Relaxed structures: Ag(001) on LiTaO3(10−10) (lithium niobate structure)

The metal film is strained to fit the substrate, and the learned potential PET-MAD placed it. DFT then relaxed the substrate's upper half and the film's two nearest planes, with the rest of the film rigid.

The substrate's slab alone (24 Li, 72 O and 24 Ta atoms), relaxed in r2SCAN+rVV10:
120
Lattice="3.5646 -9.5902 0 14.683 0 0 0 0 28.2966" pbc="T T F"
O 10.102 -6.69 5.5
O 2.178 -5.12 5.5
O 8.32 -1.895 5.5
O 0.395 -0.324 5.5
Li 5.506 -8.912 6.149
Li 11.928 -6.438 6.149
Li 3.724 -4.116 6.149
Li 10.146 -1.643 6.149
O 13.176 -7.818 6.429
O 5.548 -7.052 6.429
O 11.393 -3.023 6.429
O 3.766 -2.257 6.429
O 8.821 -9.424 6.499
O 15.887 -8.68 6.499
O 7.039 -4.629 6.499
O 14.104 -3.885 6.499
Ta 9.339 -7.655 6.781
Ta 15.652 -4.887 6.781
Ta 7.557 -2.86 6.781
Ta 13.87 -0.091 6.781
Ta 14.287 -8.269 7.727
Ta 6.096 -5.986 7.727
Ta 12.504 -3.474 7.727
Ta 4.314 -1.19 7.727
O 8.057 -6.739 7.792
O 15.279 -6.417 7.793
O 6.275 -1.944 7.792
O 13.497 -1.622 7.793
O 6.396 -9.566 8
O 3.728 -8.656 8.012
O 10.749 -7.793 8.011
O 12.175 -5.362 7.999
O 4.613 -4.77 8
O 1.946 -3.861 8.012
O 8.966 -2.998 8.011
O 10.392 -0.567 7.999
Li 17.067 -7.229 8.211
Li 8.882 -4.957 8.21
Li 15.285 -2.433 8.211
Li 7.1 -0.162 8.21
O 13.237 -7.623 9.244
O 5.724 -7.16 9.244
O 11.455 -2.828 9.244
O 3.942 -2.365 9.244
O 9.11 -9.564 9.415
O 16.013 -8.386 9.415
O 7.327 -4.769 9.415
O 14.231 -3.591 9.415
Ta 5.035 -9.044 9.463
Li 7.83 -8.005 9.463
Ta 11.486 -6.646 9.463
Li 14.281 -5.607 9.463
Ta 3.253 -4.249 9.463
Li 6.048 -3.21 9.463
Ta 9.703 -1.851 9.463
Li 12.498 -0.812 9.463
O 2.936 -6.122 9.662
O 10.022 -5.434 9.662
O 1.154 -1.327 9.662
O 8.24 -0.639 9.662
Li 13.096 -8.811 10.655
O 3.756 -8.38 10.746
O 10.951 -7.983 10.748
Li 4.845 -6.351 10.656
Li 11.318 -4.014 10.656
O 1.974 -3.586 10.749
O 9.167 -3.187 10.749
Li 3.063 -1.556 10.655
O 6.486 -9.201 10.822
O 12.482 -5.58 10.821
O 4.704 -4.406 10.821
O 10.699 -0.785 10.821
Ta 16.642 -7.461 10.881
Ta 8.408 -5.06 10.881
Ta 14.859 -2.664 10.881
Ta 6.625 -0.265 10.881
O 8.012 -6.944 11.056
O 15.112 -6.29 11.057
O 6.23 -2.149 11.057
O 13.328 -1.497 11.057
O 9.046 -9.222 12.346
O 16.187 -8.687 12.345
O 2.824 -6.153 12.331
O 9.916 -5.486 12.33
O 7.263 -4.428 12.344
O 14.406 -3.891 12.345
O 1.039 -1.356 12.33
O 8.135 -0.69 12.33
O 13.139 -7.705 12.426
O 5.594 -7.163 12.428
O 11.354 -2.909 12.428
O 3.812 -2.369 12.428
Ta 7.341 -8.165 12.496
Ta 13.805 -5.805 12.495
Ta 5.557 -3.372 12.496
Ta 12.021 -1.01 12.495
Li 18.049 -9.449 13.21
Li 9.967 -7.428 13.197
Li 16.276 -4.652 13.178
Li 8.182 -2.631 13.177
Ta 12.586 -9.137 13.454
Ta 4.241 -6.442 13.456
Ta 10.803 -4.343 13.454
Ta 2.458 -1.642 13.453
O 8.084 -7.085 13.761
O 15.075 -6.136 13.759
O 6.304 -2.292 13.759
O 13.292 -1.341 13.76
O 6.594 -9.474 13.858
O 12.384 -5.303 13.855
O 4.81 -4.682 13.856
O 10.6 -0.507 13.856
Li 16.236 -7.585 14.061
Li 8.018 -5.226 14.064
Li 14.456 -2.792 14.064
Li 6.236 -0.435 14.063
O 11.179 -8.648 14.502
O 3.493 -7.731 14.498
O 9.398 -3.859 14.503
O 1.711 -2.925 14.505

The substrate's slab alone (24 Li, 72 O and 24 Ta atoms), relaxed in r2SCAN+rVV10:
120
Lattice="3.5646 -9.5902 0 14.683 0 0 0 0 28.2966" pbc="T T F"
O 10.102 -6.69 5.5
O 2.178 -5.12 5.5
O 8.32 -1.895 5.5
O 0.395 -0.324 5.5
Li 5.506 -8.912 6.149
Li 11.928 -6.438 6.149
Li 3.724 -4.116 6.149
Li 10.146 -1.643 6.149
O 13.176 -7.818 6.429
O 5.548 -7.052 6.429
O 11.393 -3.023 6.429
O 3.766 -2.257 6.429
O 8.821 -9.424 6.499
O 15.887 -8.68 6.499
O 7.039 -4.629 6.499
O 14.104 -3.885 6.499
Ta 9.339 -7.655 6.781
Ta 15.652 -4.887 6.781
Ta 7.557 -2.86 6.781
Ta 13.87 -0.091 6.781
Ta 14.287 -8.269 7.727
Ta 6.096 -5.986 7.727
Ta 12.504 -3.474 7.727
Ta 4.314 -1.19 7.727
O 8.057 -6.739 7.792
O 15.279 -6.417 7.793
O 6.275 -1.944 7.792
O 13.497 -1.622 7.793
O 6.396 -9.566 8
O 3.728 -8.656 8.012
O 10.749 -7.793 8.011
O 12.175 -5.362 7.999
O 4.613 -4.77 8
O 1.946 -3.861 8.012
O 8.966 -2.998 8.011
O 10.392 -0.567 7.999
Li 17.067 -7.229 8.211
Li 8.882 -4.957 8.21
Li 15.285 -2.433 8.211
Li 7.1 -0.162 8.21
O 13.237 -7.623 9.244
O 5.724 -7.16 9.244
O 11.455 -2.828 9.244
O 3.942 -2.365 9.244
O 9.11 -9.564 9.415
O 16.013 -8.386 9.415
O 7.327 -4.769 9.415
O 14.231 -3.591 9.415
Ta 5.035 -9.044 9.463
Li 7.83 -8.005 9.463
Ta 11.486 -6.646 9.463
Li 14.281 -5.607 9.463
Ta 3.253 -4.249 9.463
Li 6.048 -3.21 9.463
Ta 9.703 -1.851 9.463
Li 12.498 -0.812 9.463
O 2.936 -6.122 9.662
O 10.022 -5.434 9.662
O 1.154 -1.327 9.662
O 8.24 -0.639 9.662
Li 13.055 -8.829 10.702
Li 4.791 -6.365 10.706
Li 11.273 -4.034 10.702
Li 3.009 -1.57 10.706
O 6.47 -9.187 10.825
O 3.739 -8.427 10.765
O 10.908 -7.96 10.765
O 12.479 -5.601 10.826
O 4.688 -4.392 10.825
O 1.956 -3.632 10.765
O 9.125 -3.164 10.765
O 10.697 -0.805 10.826
Ta 16.618 -7.467 10.891
Ta 8.385 -5.07 10.891
Ta 14.835 -2.672 10.891
Ta 6.603 -0.275 10.891
O 8.07 -6.96 11.079
O 15.147 -6.24 11.079
O 6.288 -2.165 11.079
O 13.364 -1.445 11.079
O 9.041 -9.216 12.329
O 16.185 -8.693 12.33
Li 9.869 -7.28 12.291
O 2.897 -6.214 12.306
O 9.93 -5.394 12.304
Li 16.301 -4.824 12.294
O 7.259 -4.421 12.329
O 14.402 -3.897 12.33
Li 8.087 -2.485 12.291
O 1.114 -1.419 12.306
O 8.148 -0.599 12.304
Li 14.518 -0.029 12.294
Ta 7.307 -8.165 12.561
O 13.031 -7.665 12.55
O 5.531 -7.283 12.559
Ta 13.781 -5.828 12.56
Ta 5.524 -3.37 12.561
O 11.249 -2.87 12.55
O 3.749 -2.487 12.559
Ta 11.999 -1.033 12.56
Ta 12.6 -9.177 13.561
Ta 4.227 -6.404 13.566
Ta 10.818 -4.382 13.561
Ta 2.445 -1.608 13.566
O 8.062 -7.028 13.729
O 15.098 -6.187 13.729
O 6.279 -2.233 13.729
O 13.316 -1.392 13.729
O 6.686 -9.475 13.915
O 12.449 -5.258 13.916
O 4.903 -4.68 13.915
O 10.667 -0.463 13.916
Li 16.277 -7.592 14.191
Li 8.041 -5.191 14.187
Li 14.495 -2.797 14.191
Li 6.259 -0.396 14.187
O 11.341 -8.928 14.797
O 3.428 -7.401 14.807
O 9.558 -4.133 14.797
O 1.646 -2.606 14.807

The strained film alone (68 Ag atoms), relaxed in r2SCAN+rVV10:
68
Lattice="3.5646 -9.5902 0 14.683 0 0 0 0 28.2966" pbc="T T F"
Ag 6.026 -9.213 17.195
Ag 10.135 -8.649 17.195
Ag 14.243 -8.085 17.195
Ag 3.669 -7.521 17.195
Ag 7.778 -6.957 17.195
Ag 11.887 -6.392 17.195
Ag 15.996 -5.828 17.195
Ag 5.422 -5.264 17.195
Ag 9.53 -4.7 17.195
Ag 13.639 -4.136 17.195
Ag 3.065 -3.572 17.195
Ag 7.174 -3.008 17.195
Ag 11.283 -2.443 17.195
Ag 0.709 -1.879 17.195
Ag 4.818 -1.315 17.195
Ag 8.926 -0.751 17.195
Ag 13.035 -0.187 17.195
Ag 3.972 -9.495 19.204
Ag 8.081 -8.93 19.204
Ag 12.19 -8.366 19.204
Ag 16.299 -7.802 19.204
Ag 5.724 -7.238 19.204
Ag 9.833 -6.674 19.204
Ag 13.942 -6.11 19.204
Ag 3.368 -5.546 19.204
Ag 7.477 -4.981 19.204
Ag 11.586 -4.417 19.204
Ag 15.695 -3.853 19.204
Ag 5.12 -3.289 19.204
Ag 9.229 -2.725 19.204
Ag 13.338 -2.161 19.204
Ag 2.764 -1.597 19.204
Ag 6.873 -1.033 19.204
Ag 10.982 -0.468 19.204
Ag 6.029 -9.21 21.252
Ag 10.138 -8.646 21.252
Ag 14.247 -8.082 21.252
Ag 3.672 -7.517 21.252
Ag 7.781 -6.953 21.252
Ag 11.89 -6.389 21.252
Ag 15.999 -5.825 21.252
Ag 5.425 -5.261 21.252
Ag 9.534 -4.697 21.252
Ag 13.643 -4.133 21.252
Ag 3.068 -3.568 21.252
Ag 7.177 -3.004 21.252
Ag 11.286 -2.44 21.252
Ag 0.712 -1.876 21.252
Ag 4.821 -1.312 21.252
Ag 8.93 -0.748 21.252
Ag 13.038 -0.184 21.252
Ag 3.974 -9.492 23.29
Ag 8.083 -8.928 23.29
Ag 12.192 -8.364 23.29
Ag 16.301 -7.8 23.29
Ag 5.727 -7.235 23.29
Ag 9.836 -6.671 23.29
Ag 13.945 -6.107 23.29
Ag 3.37 -5.543 23.29
Ag 7.479 -4.979 23.29
Ag 11.588 -4.415 23.29
Ag 15.697 -3.851 23.29
Ag 5.123 -3.286 23.29
Ag 9.232 -2.722 23.29
Ag 13.34 -2.158 23.29
Ag 2.766 -1.594 23.29
Ag 6.875 -1.03 23.29
Ag 10.984 -0.466 23.29
